Relaxed surfaces of NiAl (Pm-3m)

Miller indices refer to the conventional cell with roughly a = 2.9 Å. A slab's termination, or an adsorbate's site, needn't be the most stable one. Unless it was free, the lattice is the bulk crystal's, which may come from another functional.

A (110) slab with F added as an adsorbate (Al20FNi20), relaxed in RPBE with the first 24 atoms held:
41
Lattice="5.8322 4.124 0 -5.8322 4.124 0 0 0 22.228" pbc="T T F"
Al -1.458 2.062 5.669
Al 1.458 2.062 5.669
Al -1.458 6.186 5.669
Al 1.458 6.186 5.669
Ni 0 0 5.828
Ni -2.916 4.124 5.828
Ni 0 4.124 5.828
Ni 2.916 4.124 5.828
Ni -2.916 2.062 7.829
Ni 0 2.062 7.829
Ni 2.916 2.062 7.829
Al -4.374 4.124 7.788
Al -1.458 4.124 7.788
Al 1.458 4.124 7.788
Al 4.374 4.124 7.788
Ni 0 6.186 7.829
Ni 0 0 9.864
Al -1.458 2.062 9.864
Al 1.458 2.062 9.864
Ni -2.916 4.124 9.864
Ni 0 4.124 9.864
Ni 2.916 4.124 9.864
Al -1.458 6.186 9.864
Al 1.458 6.186 9.864
Ni -2.908 2.062 11.869
Al -4.374 4.117 11.94
Al -1.458 4.124 11.903
Al 1.458 4.131 11.94
Al 4.374 4.124 11.903
Ni -0.008 6.186 11.869
Ni 0.032 2.062 11.978
Ni 2.884 2.062 11.978
Ni -2.88 4.119 13.855
Ni -0.036 4.129 13.855
Ni 2.953 4.129 13.855
Ni 5.796 4.119 13.855
Al 1.458 6.186 14.031
Al -1.49 2.062 14.058
Al -1.426 6.186 14.058
Al 1.458 2.062 14.352
F 1.458 2.062 16.059

A (110) slab with F added as an adsorbate (Al20FNi20), relaxed in RPBE with the first 24 atoms held:
41
Lattice="5.8322 4.124 0 -5.8322 4.124 0 0 0 22.228" pbc="T T F"
Al -1.458 2.062 5.669
Al 1.458 2.062 5.669
Al -1.458 6.186 5.669
Al 1.458 6.186 5.669
Ni 0 0 5.828
Ni -2.916 4.124 5.828
Ni 0 4.124 5.828
Ni 2.916 4.124 5.828
Ni -2.916 2.062 7.829
Ni 0 2.062 7.829
Ni 2.916 2.062 7.829
Al -4.374 4.124 7.788
Al -1.458 4.124 7.788
Al 1.458 4.124 7.788
Al 4.374 4.124 7.788
Ni 0 6.186 7.829
Ni 0 0 9.864
Al -1.458 2.062 9.864
Al 1.458 2.062 9.864
Ni -2.916 4.124 9.864
Ni 0 4.124 9.864
Ni 2.916 4.124 9.864
Al -1.458 6.186 9.864
Al 1.458 6.186 9.864
Ni -2.916 2.062 11.878
Ni 0.006 2.062 11.892
Al -4.381 4.128 11.922
Al -1.451 4.128 11.922
Al 1.451 4.12 11.922
Al 4.381 4.12 11.922
Ni -0.006 6.186 11.892
Ni 2.916 2.062 12.021
Ni -2.916 4.017 13.822
Ni 2.916 4.231 13.822
Ni 0 0 13.887
Ni 0 4.124 13.887
Al -1.41 2.062 14.077
Al 1.41 6.186 14.077
Al 1.481 2.062 14.183
Al -1.481 6.186 14.183
F 2.916 2.062 15.531
